Relaxed structures from a DFT study of cyclo[CH(CH3)CH2CH2CH2CH2] adsorbed on Pt(111)

They can include metastable forms and reference structures, such as a clean host or a free molecule. Learned potentials proposed many of the starting structures, and made any amorphous part.

A slab (C6H12Pt76), relaxed in rev-vdW-DF2 with the first 38 atoms held:
94
Lattice="12.1874 0 0 -6.0937 10.5546 0 0 0 25" pbc="T T F"
Pt 0 0 6
Pt 4.811 0.555 6
Pt 9.622 1.111 6
Pt 2.245 1.667 6
Pt 7.056 2.222 6
Pt -0.321 2.777 6
Pt 4.49 3.333 6
Pt 9.301 3.889 6
Pt 1.924 4.444 6
Pt 6.735 5 6
Pt -0.641 5.555 6
Pt 4.169 6.111 6
Pt -3.207 6.666 6
Pt 1.604 7.222 6
Pt 6.414 7.777 6
Pt -0.962 8.333 6
Pt 3.849 8.888 6
Pt -3.528 9.444 6
Pt 1.283 9.999 6
Pt 3.207 0.37 8.283
Pt 8.018 0.926 8.283
Pt 0.641 1.481 8.283
Pt 5.452 2.037 8.283
Pt 10.263 2.592 8.283
Pt 2.886 3.148 8.283
Pt 7.697 3.703 8.283
Pt 0.321 4.259 8.283
Pt 5.132 4.814 8.283
Pt -2.245 5.37 8.283
Pt 2.566 5.925 8.283
Pt 7.377 6.481 8.283
Pt 0 7.036 8.283
Pt 4.811 7.592 8.283
Pt -2.566 8.147 8.283
Pt 2.245 8.703 8.283
Pt -5.132 9.258 8.283
Pt -0.321 9.814 8.283
Pt 4.49 10.369 8.283
Pt 1.61 0.182 10.543
Pt 6.42 0.738 10.548
Pt 11.231 1.293 10.543
Pt 3.853 1.848 10.543
Pt 8.662 2.403 10.547
Pt 1.289 2.959 10.543
Pt 6.098 3.515 10.543
Pt -1.276 4.069 10.542
Pt 3.53 4.628 10.541
Pt 8.343 5.183 10.542
Pt 0.965 5.736 10.543
Pt 5.774 6.295 10.54
Pt -1.6 6.846 10.545
Pt 3.209 7.404 10.543
Pt -4.166 7.959 10.545
Pt 0.644 8.513 10.543
Pt 5.457 9.071 10.543
Pt -1.92 9.622 10.542
Pt 2.89 10.181 10.546
Pt 0.017 0.002 12.839
Pt 4.808 0.555 12.836
Pt 9.649 1.113 12.838
Pt 2.252 1.673 12.842
Pt 7.063 2.231 12.841
Pt -0.306 2.787 12.84
Pt 4.487 3.342 12.832
Pt 9.32 3.907 12.834
Pt 1.933 4.451 12.84
Pt 6.746 5.019 12.831
Pt -0.629 5.562 12.841
Pt 4.181 6.114 12.839
Pt -3.196 6.675 12.842
Pt 1.615 7.22 12.839
Pt 6.426 7.784 12.841
Pt -0.956 8.335 12.841
Pt 3.865 8.884 12.835
Pt -3.519 9.448 12.841
Pt 1.291 9.987 12.839
H 7.002 2.339 14.831
H 9.462 0.958 15.142
H 1.517 10.146 15.186
H 5.611 0.673 15.95
H 9.041 3.203 15.869
C 6.998 2.384 15.982
H 5.105 3.453 15.996
H 6.538 4.508 15.959
C 7.736 0.084 16.181
C 8.983 1.005 16.153
C 8.465 2.431 16.405
C 6.135 3.568 16.37
C 6.534 1.006 16.451
H 9.765 0.699 16.863
H 1.726 9.82 16.909
H 6.32 1.062 17.534
H 8.509 2.677 17.482
H 6.092 3.665 17.468

A slab (C6H12Pt76), relaxed in rev-vdW-DF2 with the first 38 atoms held:
94
Lattice="12.1874 0 0 -6.0937 10.5546 0 0 0 25" pbc="T T F"
Pt 0 0 6
Pt 4.811 0.555 6
Pt 9.622 1.111 6
Pt 2.245 1.667 6
Pt 7.056 2.222 6
Pt -0.321 2.777 6
Pt 4.49 3.333 6
Pt 9.301 3.889 6
Pt 1.924 4.444 6
Pt 6.735 5 6
Pt -0.641 5.555 6
Pt 4.169 6.111 6
Pt -3.207 6.666 6
Pt 1.604 7.222 6
Pt 6.414 7.777 6
Pt -0.962 8.333 6
Pt 3.849 8.888 6
Pt -3.528 9.444 6
Pt 1.283 9.999 6
Pt 3.207 0.37 8.283
Pt 8.018 0.926 8.283
Pt 0.641 1.481 8.283
Pt 5.452 2.037 8.283
Pt 10.263 2.592 8.283
Pt 2.886 3.148 8.283
Pt 7.697 3.703 8.283
Pt 0.321 4.259 8.283
Pt 5.132 4.814 8.283
Pt -2.245 5.37 8.283
Pt 2.566 5.925 8.283
Pt 7.377 6.481 8.283
Pt 0 7.036 8.283
Pt 4.811 7.592 8.283
Pt -2.566 8.147 8.283
Pt 2.245 8.703 8.283
Pt -5.132 9.258 8.283
Pt -0.321 9.814 8.283
Pt 4.49 10.369 8.283
Pt 1.608 0.181 10.543
Pt 6.417 0.737 10.548
Pt 11.231 1.292 10.543
Pt 3.853 1.848 10.543
Pt 8.665 2.402 10.542
Pt 1.285 2.961 10.541
Pt 6.097 3.516 10.542
Pt -1.28 4.069 10.543
Pt 3.529 4.628 10.54
Pt 8.342 5.179 10.545
Pt 0.964 5.737 10.543
Pt 5.777 6.292 10.545
Pt -1.601 6.846 10.542
Pt 3.212 7.405 10.542
Pt -4.165 7.956 10.542
Pt 0.645 8.514 10.546
Pt 5.459 9.07 10.543
Pt -1.919 9.626 10.548
Pt 2.892 10.181 10.543
Pt 0.007 0.005 12.842
Pt 4.818 0.565 12.842
Pt 9.636 1.119 12.841
Pt 2.242 1.675 12.832
Pt 7.074 2.24 12.835
Pt -0.312 2.783 12.84
Pt 4.5 3.352 12.832
Pt 9.314 3.895 12.841
Pt 1.935 4.447 12.839
Pt 6.746 5.008 12.842
Pt -0.63 5.553 12.839
Pt 4.181 6.117 12.841
Pt -3.2 6.668 12.841
Pt 1.62 7.218 12.835
Pt 6.423 7.781 12.841
Pt -0.954 8.32 12.839
Pt 3.865 8.89 12.839
Pt -3.531 9.443 12.836
Pt 1.31 10.002 12.839
H 4.753 0.662 14.839
H 1.111 9.84 15.147
H -0.727 8.454 15.172
H 6.778 1.517 15.913
H -2.736 9.526 15.918
C 4.736 0.689 15.991
H 2.841 1.752 15.997
H 4.27 2.812 15.999
C -0.612 8.943 16.171
C 0.631 9.87 16.158
C 6.199 0.734 16.43
C 3.865 1.863 16.387
C -1.821 9.857 16.436
H -0.53 8.12 16.895
H 1.413 9.557 16.864
H 6.229 0.96 17.512
H 3.806 1.94 17.486
H -2.051 9.897 17.516

A slab (C6H12Pt76), relaxed in rev-vdW-DF2 with the first 38 atoms held:
94
Lattice="12.1874 0 0 -6.0937 10.5546 0 0 0 25" pbc="T T F"
Pt 0 0 6
Pt 4.811 0.555 6
Pt 9.622 1.111 6
Pt 2.245 1.667 6
Pt 7.056 2.222 6
Pt -0.321 2.777 6
Pt 4.49 3.333 6
Pt 9.301 3.889 6
Pt 1.924 4.444 6
Pt 6.735 5 6
Pt -0.641 5.555 6
Pt 4.169 6.111 6
Pt -3.207 6.666 6
Pt 1.604 7.222 6
Pt 6.414 7.777 6
Pt -0.962 8.333 6
Pt 3.849 8.888 6
Pt -3.528 9.444 6
Pt 1.283 9.999 6
Pt 3.207 0.37 8.283
Pt 8.018 0.926 8.283
Pt 0.641 1.481 8.283
Pt 5.452 2.037 8.283
Pt 10.263 2.592 8.283
Pt 2.886 3.148 8.283
Pt 7.697 3.703 8.283
Pt 0.321 4.259 8.283
Pt 5.132 4.814 8.283
Pt -2.245 5.37 8.283
Pt 2.566 5.925 8.283
Pt 7.377 6.481 8.283
Pt 0 7.036 8.283
Pt 4.811 7.592 8.283
Pt -2.566 8.147 8.283
Pt 2.245 8.703 8.283
Pt -5.132 9.258 8.283
Pt -0.321 9.814 8.283
Pt 4.49 10.369 8.283
Pt 1.605 0.181 10.542
Pt 6.417 0.738 10.545
Pt 11.228 1.292 10.544
Pt 3.851 1.85 10.549
Pt 8.664 2.405 10.541
Pt 1.284 2.959 10.545
Pt 6.095 3.514 10.546
Pt -1.279 4.071 10.543
Pt 3.53 4.626 10.544
Pt 8.344 5.18 10.541
Pt 0.962 5.74 10.54
Pt 5.774 6.292 10.543
Pt -1.602 6.848 10.543
Pt 3.205 7.406 10.54
Pt -4.168 7.956 10.542
Pt 0.642 8.517 10.545
Pt 5.453 9.068 10.543
Pt -1.923 9.626 10.543
Pt 2.888 10.182 10.544
Pt 12.185 0.001 12.838
Pt 4.824 0.545 12.84
Pt 9.627 1.116 12.841
Pt 2.233 1.665 12.837
Pt 7.073 2.225 12.837
Pt -0.323 2.784 12.841
Pt 4.498 3.346 12.842
Pt 9.308 3.894 12.841
Pt 1.918 4.458 12.833
Pt 6.751 5.014 12.832
Pt -0.638 5.561 12.841
Pt 4.174 6.132 12.832
Pt -3.199 6.671 12.84
Pt 1.609 7.228 12.841
Pt 6.421 7.784 12.84
Pt -0.955 8.331 12.84
Pt 3.853 8.896 12.841
Pt -3.524 9.441 12.834
Pt 1.293 10.002 12.842
H 4.49 3.459 14.842
H 2.404 1.548 15.109
H 4.52 0.648 15.208
H 2.279 3.832 15.82
H 6.197 2.162 16.013
C 4.453 3.508 15.992
H 6.045 4.987 16.045
H 4.408 5.681 15.962
C 2.835 1.709 16.131
C 4.26 1.101 16.196
C 3.004 3.217 16.379
C 5.007 4.861 16.391
C 5.208 2.276 16.487
H 2.126 1.235 16.824
H 4.348 0.287 16.929
H 2.876 3.452 17.452
H 4.996 4.968 17.489
H 5.375 2.383 17.575

A slab (C6H12Pt76), relaxed in rev-vdW-DF2 with the first 38 atoms held:
94
Lattice="12.1874 0 0 -6.0937 10.5546 0 0 0 25" pbc="T T F"
Pt 0 0 6
Pt 4.811 0.555 6
Pt 9.622 1.111 6
Pt 2.245 1.667 6
Pt 7.056 2.222 6
Pt -0.321 2.777 6
Pt 4.49 3.333 6
Pt 9.301 3.889 6
Pt 1.924 4.444 6
Pt 6.735 5 6
Pt -0.641 5.555 6
Pt 4.169 6.111 6
Pt -3.207 6.666 6
Pt 1.604 7.222 6
Pt 6.414 7.777 6
Pt -0.962 8.333 6
Pt 3.849 8.888 6
Pt -3.528 9.444 6
Pt 1.283 9.999 6
Pt 3.207 0.37 8.283
Pt 8.018 0.926 8.283
Pt 0.641 1.481 8.283
Pt 5.452 2.037 8.283
Pt 10.263 2.592 8.283
Pt 2.886 3.148 8.283
Pt 7.697 3.703 8.283
Pt 0.321 4.259 8.283
Pt 5.132 4.814 8.283
Pt -2.245 5.37 8.283
Pt 2.566 5.925 8.283
Pt 7.377 6.481 8.283
Pt 0 7.036 8.283
Pt 4.811 7.592 8.283
Pt -2.566 8.147 8.283
Pt 2.245 8.703 8.283
Pt -5.132 9.258 8.283
Pt -0.321 9.814 8.283
Pt 4.49 10.369 8.283
Pt 1.604 0.182 10.543
Pt 6.416 0.736 10.543
Pt 11.227 1.294 10.543
Pt 3.851 1.846 10.542
Pt 8.661 2.406 10.548
Pt 1.288 2.961 10.541
Pt 6.097 3.515 10.545
Pt -1.28 4.071 10.541
Pt 3.531 4.628 10.542
Pt 8.342 5.181 10.544
Pt 0.969 5.739 10.541
Pt 5.776 6.293 10.544
Pt -1.602 6.848 10.545
Pt 3.211 7.406 10.543
Pt -4.168 7.959 10.544
Pt 0.644 8.514 10.543
Pt 5.453 9.073 10.542
Pt -1.923 9.624 10.543
Pt 2.887 10.182 10.543
Pt 0.008 0.005 12.841
Pt 4.813 0.559 12.838
Pt 9.635 1.108 12.839
Pt 2.251 1.672 12.839
Pt 7.057 2.218 12.837
Pt -0.306 2.779 12.835
Pt 4.486 3.339 12.833
Pt 9.319 3.895 12.842
Pt 1.931 4.451 12.839
Pt 6.733 5.015 12.841
Pt -0.624 5.565 12.833
Pt 4.169 6.119 12.839
Pt -3.197 6.683 12.842
Pt 1.611 7.229 12.839
Pt 6.416 7.79 12.837
Pt -0.951 8.344 12.839
Pt 3.855 8.893 12.841
Pt -3.522 9.456 12.838
Pt 1.292 10.002 12.841
H 9.524 3.984 15.044
H 6.918 2.452 15.112
H 6.889 4.761 15.128
H -3.417 6.427 15.153
H 9.067 1.69 15.807
C 7.194 2.832 16.129
C 9.398 3.843 16.159
C 7.062 4.371 16.168
C -3.452 6.337 16.266
C 8.68 2.521 16.419
H -1.778 3.913 16.588
H -2.473 6.663 16.646
H 7.969 7.045 16.617
C 8.418 4.904 16.662
H 6.511 2.323 16.824
H 6.209 4.728 16.764
H 8.812 2.235 17.476
H 8.421 4.846 17.77
